Relaxed structures: F-43m YPtSb(110) on F-43m GaAs(110)

3 cells of YPtSb(110) on 4 of GaAs(110), with [1-1-2] along [1-10]; the film is strained by −0.6% and −0.6% in the plane and +0.7% along its normal. The learned potential PET-MAD placed the film on the substrate, for up to three pairs of terminations. DFT then relaxed up to 6 Å on each side of the interface, with the rest of the substrate held and the rest of the film rigid, and the same atoms of each slab alone.

The interface (48 As, 48 Ga, 30 Pt, 30 Sb and 30 Y atoms), relaxed in r2SCAN+rVV10:
186
Lattice="7.9899 0 0 0 11.2994 0 0 0 60.48" pbc="T T F"
As 3.987 1.229 7.407
As 7.982 1.229 7.407
As 3.987 6.878 7.407
As 7.982 6.878 7.407
Ga 1.99 2.421 8.076
Ga 5.985 2.421 8.076
Ga 1.99 8.071 8.076
Ga 5.985 8.071 8.076
Ga 3.994 0.015 9.56
Ga 7.989 0.015 9.56
Ga 3.994 5.665 9.56
Ga 7.989 5.665 9.56
As 1.995 4.246 9.66
As 5.99 4.246 9.66
As 1.995 9.896 9.66
As 5.99 9.896 9.66
As 3.994 1.387 11.626
As 7.989 1.387 11.626
As 3.994 7.037 11.626
As 7.989 7.037 11.626
Ga 1.997 2.811 11.658
Ga 5.992 2.811 11.658
Ga 1.997 8.46 11.658
Ga 5.992 8.46 11.658
Ga 0 0 13.64
Ga 3.995 0 13.64
As 1.998 4.237 13.64
As 5.992 4.237 13.64
Ga 0 5.65 13.64
Ga 3.995 5.65 13.64
As 1.998 9.887 13.64
As 5.992 9.887 13.64
As 0 1.412 15.637
As 3.995 1.412 15.637
Ga 1.998 2.825 15.637
Ga 5.992 2.825 15.637
As 0 7.062 15.637
As 3.995 7.062 15.637
Ga 1.998 8.475 15.637
Ga 5.992 8.475 15.637
Ga 0 0 17.634
Ga 3.995 0 17.634
As 1.998 4.237 17.634
As 5.992 4.237 17.634
Ga 0 5.65 17.634
Ga 3.995 5.65 17.634
As 1.998 9.887 17.634
As 5.992 9.887 17.634
As 0 1.412 19.632
As 3.995 1.412 19.632
Ga 1.998 2.825 19.632
Ga 5.992 2.825 19.632
As 0 7.062 19.632
As 3.995 7.062 19.632
Ga 1.998 8.475 19.632
Ga 5.992 8.475 19.632
Ga 0 0 21.629
Ga 3.995 0 21.629
As 1.998 4.237 21.629
As 5.992 4.237 21.629
Ga 0 5.65 21.629
Ga 3.995 5.65 21.629
As 1.998 9.887 21.629
As 5.992 9.887 21.629
As 0 1.412 23.627
As 3.995 1.412 23.627
Ga 1.998 2.825 23.627
Ga 5.992 2.825 23.627
As 0 7.062 23.627
As 3.995 7.062 23.627
Ga 1.998 8.475 23.627
Ga 5.992 8.475 23.627
As 1.979 4.296 25.594
As 5.948 4.29 25.577
Ga 3.966 5.706 25.635
As 1.971 9.859 25.64
Ga 0.004 11.295 25.612
Ga 3.984 11.25 25.611
Ga 7.954 5.695 25.679
As 6.012 9.873 25.661
Ga 5.887 2.772 27.449
As 0.001 1.526 27.525
As 3.941 1.342 27.614
Ga 2.062 2.898 27.564
As 3.952 7.2 27.598
Ga 1.869 8.499 27.69
Ga 5.98 8.533 27.739
As 7.933 7.004 27.785
Ga 4.116 5.579 29.339
As 5.973 4.098 29.537
Ga 0.147 5.228 29.557
As 2.291 4.027 29.717
As 1.734 9.867 29.686
Ga 3.717 11.277 29.697
Ga 7.893 0.649 29.764
As 5.836 9.949 29.777
Y 5.185 2.549 31.838
Y 2.297 6.327 31.81
Pt 5.096 5.552 31.866
Sb 5.01 8.289 31.894
Pt 7.843 1.645 32.039
Y 7.787 10.123 31.97
Sb 2.551 0.753 32.113
Pt 2.443 9.12 32.065
Sb 7.723 4.525 32.212
Sb 3.843 4.579 34.207
Sb 6.539 0.809 34.301
Pt 3.901 1.778 34.307
Y 1.219 2.683 34.33
Pt 1.191 5.532 34.319
Y 6.46 6.464 34.277
Sb 1.186 8.305 34.307
Pt 6.498 9.27 34.319
Y 3.849 10.203 34.315
Sb 2.528 0.811 36.633
Pt 7.856 1.753 36.631
Y 5.182 2.687 36.633
Sb 7.855 4.577 36.633
Pt 5.193 5.519 36.631
Y 2.518 6.454 36.633
Sb 5.192 8.344 36.633
Pt 2.529 9.286 36.631
Y 7.845 10.22 36.633
Sb 6.523 0.811 38.971
Pt 3.861 1.753 38.969
Y 1.187 2.687 38.97
Sb 3.86 4.577 38.971
Pt 1.198 5.519 38.969
Y 6.513 6.454 38.97
Sb 1.197 8.344 38.971
Pt 6.524 9.286 38.969
Y 3.85 10.22 38.97
Sb 2.528 0.811 41.309
Pt 7.856 1.753 41.307
Y 5.182 2.687 41.308
Sb 7.855 4.577 41.309
Pt 5.193 5.519 41.307
Y 2.518 6.454 41.308
Sb 5.192 8.344 41.309
Pt 2.529 9.286 41.307
Y 7.845 10.22 41.308
Sb 6.523 0.811 43.647
Pt 3.861 1.753 43.645
Y 1.187 2.687 43.646
Sb 3.86 4.577 43.647
Pt 1.198 5.519 43.645
Y 6.513 6.454 43.646
Sb 1.197 8.344 43.647
Pt 6.524 9.286 43.645
Y 3.85 10.22 43.646
Sb 2.528 0.811 45.984
Pt 7.856 1.753 45.983
Y 5.182 2.687 45.984
Sb 7.855 4.577 45.984
Pt 5.193 5.519 45.983
Y 2.518 6.454 45.984
Sb 5.192 8.344 45.984
Pt 2.529 9.286 45.983
Y 7.845 10.22 45.984
Sb 6.523 0.811 48.322
Pt 3.861 1.753 48.321
Y 1.187 2.687 48.322
Sb 3.86 4.577 48.322
Pt 1.198 5.519 48.321
Y 6.513 6.454 48.322
Sb 1.197 8.344 48.322
Pt 6.524 9.286 48.321
Y 3.85 10.22 48.322
Sb 2.518 0.803 50.649
Y 5.201 2.7 50.647
Sb 7.844 4.57 50.649
Y 2.538 6.466 50.647
Sb 5.181 8.336 50.649
Y 7.864 10.233 50.647
Pt 7.884 1.772 50.672
Pt 5.221 5.539 50.672
Pt 2.558 9.305 50.672
Pt 3.89 1.775 52.798
Pt 1.226 5.542 52.798
Pt 6.553 9.308 52.798
Y 1.181 2.681 52.994
Y 6.508 6.448 52.994
Y 3.845 10.214 52.994
Sb 6.52 0.809 53.09
Sb 3.857 4.575 53.09
Sb 1.193 8.342 53.09

The strained slab of F-43m YPtSb(110) alone (30 Pt, 30 Sb and 30 Y atoms), relaxed in r2SCAN+rVV10:
90
Lattice="7.9899 0 0 0 11.2994 0 0 0 34.56" pbc="T T F"
Sb 2.425 0.999 6.649
Sb 7.752 4.765 6.649
Sb 5.088 8.531 6.649
Y 5.057 2.86 6.787
Y 2.394 6.627 6.787
Y 7.72 10.393 6.787
Pt 7.729 1.924 6.991
Pt 5.066 5.69 6.991
Pt 2.403 9.456 6.991
Sb 6.377 0.97 9.102
Pt 3.785 1.966 9.116
Y 1.075 2.872 9.092
Sb 3.714 4.737 9.102
Pt 1.122 5.732 9.117
Y 6.401 6.638 9.092
Sb 1.05 8.503 9.102
Pt 6.449 9.499 9.116
Y 3.738 10.405 9.092
Sb 2.41 0.991 11.438
Pt 7.738 1.933 11.437
Y 5.063 2.867 11.438
Sb 7.737 4.757 11.438
Pt 5.074 5.699 11.437
Y 2.4 6.633 11.438
Sb 5.073 8.524 11.438
Pt 2.411 9.465 11.437
Y 7.727 10.4 11.438
Sb 6.405 0.991 13.776
Pt 3.743 1.933 13.775
Y 1.068 2.867 13.776
Sb 3.742 4.757 13.776
Pt 1.079 5.699 13.775
Y 6.395 6.633 13.776
Sb 1.078 8.524 13.776
Pt 6.406 9.465 13.775
Y 3.732 10.4 13.776
Sb 2.41 0.991 16.114
Pt 7.738 1.933 16.113
Y 5.063 2.867 16.114
Sb 7.737 4.757 16.114
Pt 5.074 5.699 16.113
Y 2.4 6.633 16.114
Sb 5.073 8.524 16.114
Pt 2.411 9.465 16.113
Y 7.727 10.4 16.114
Sb 6.405 0.991 18.452
Pt 3.743 1.933 18.451
Y 1.068 2.867 18.452
Sb 3.742 4.757 18.452
Pt 1.079 5.699 18.451
Y 6.395 6.633 18.452
Sb 1.078 8.524 18.452
Pt 6.406 9.465 18.451
Y 3.732 10.4 18.452
Sb 2.41 0.991 20.79
Pt 7.738 1.933 20.789
Y 5.063 2.867 20.79
Sb 7.737 4.757 20.79
Pt 5.074 5.699 20.789
Y 2.4 6.633 20.79
Sb 5.073 8.524 20.79
Pt 2.411 9.465 20.789
Y 7.727 10.4 20.79
Sb 6.405 0.991 23.128
Pt 3.743 1.933 23.127
Y 1.068 2.867 23.128
Sb 3.742 4.757 23.128
Pt 1.079 5.699 23.127
Y 6.395 6.633 23.128
Sb 1.078 8.524 23.128
Pt 6.406 9.465 23.127
Y 3.732 10.4 23.128
Sb 2.399 0.983 25.455
Pt 7.766 1.952 25.477
Y 5.083 2.88 25.453
Sb 7.726 4.75 25.455
Pt 5.103 5.718 25.477
Y 2.419 6.646 25.453
Sb 5.062 8.516 25.455
Pt 2.439 9.485 25.477
Y 7.746 10.412 25.453
Pt 3.771 1.955 27.604
Pt 1.108 5.722 27.604
Pt 6.435 9.488 27.604
Y 1.063 2.861 27.799
Y 6.39 6.628 27.799
Y 3.726 10.394 27.799
Sb 6.402 0.989 27.895
Sb 3.738 4.755 27.895
Sb 1.075 8.522 27.895
